Tetragonal YMoGe from first principles

YMoGe was derived from YTaGe (P4/nmm; itself a constructed crystal) by replacing Ta by Mo.

Method
Structure relaxed by PBEsol in a DFT program. Relaxed separately: the hybrid HSE06, the machine-learned potential PET-OMat-S and r2SCAN.

Computing times, on virtual CPUs of a shared Intel Xeon server
Method | k-points | One run
PBEsol | 9×9×5 | 43 s on 1 CPU
r2SCAN | 9×9×5 | 70 s on 1 CPU
HSE06 | 7×7×4 | 75 s on 6 CPUs
HISS | 7×7×4 | 86 s on 6 CPUs
PET-OMat-S | n/a | under 1 s on 1 CPU
PBEsol+DMFT (w2dynamics) | 10×10×6 | not given
One run is the wall time to compute the 6-atom cell from scratch, at fixed geometry with those k-points, plus any analysis of its bands, orbitals and charges, which differs between methods. DMFT's k-points and times are for primitive cells, which can have fewer atoms, and one run covers its bands and all the iterations of its loop.

PBEsol: This metal's shear constants change too much with the k-mesh or smearing to give. HSE06 tends to make a metal's bands too wide and its moments too large, so a GGA is often nearer to measurement. The density of states is a broadened average over interpolated bands, and can be 20% or more from the value at the Fermi level itself. The spins were started parallel, and another order may lie lower.

Structure
The crystal is tetragonal (P4/nmm). Its primitive cell in JSON:
{"lattice_angstrom": [[3.8868, 0.0, 0.0], [0.0, 3.8868, 0.0], [0.0, 0.0, 7.6642]], "species": ["Ge", "Ge", "Y", "Y", "Mo", "Mo"], "fractional": [[0.5, 0.0, 0.7612], [0.0, 0.5, 0.2388], [0.5, 0.0, 0.3543], [0.0, 0.5, 0.6457], [0.0, 0.0, 0.0], [0.5, 0.5, 0.0]]}

Properties
Formation energy (eV/atom): PBEsol gives −0.552, PET-OMat-S gives −0.499, r2SCAN gives −0.563
Spin moment per atom (μB): PBEsol gives 0.05, HSE06 gives 0.16, r2SCAN gives 0.13
Volume per atom (Å³): PBEsol gives 19.30, PET-OMat-S gives 19.97, r2SCAN gives 19.89
Density of states at E_F (states/eV per atom): PBEsol gives 0.82, HSE06 gives 0.44, r2SCAN gives 0.58
Highest phonon at Γ (cm⁻¹): PBEsol gives 254, PET-OMat-S gives 238, r2SCAN gives 253

It has no band gap in PBEsol, and the states at the Fermi level are mainly Y d and Mo d. It has none in HSE06 or HISS either. Dynamical mean-field theory (PBEsol+DMFT in w2dynamics; U = 3.2 eV and J = 0.53 eV on Mo d) describes the paramagnet at 600 K. Such results depend on U and J. The paramagnet is a Fermi liquid. It has a mass enhancement of 1.0 and no large unscreened d moment.

Stability
At 0 K, PET-OMat-S finds almost no stiffness against one strain.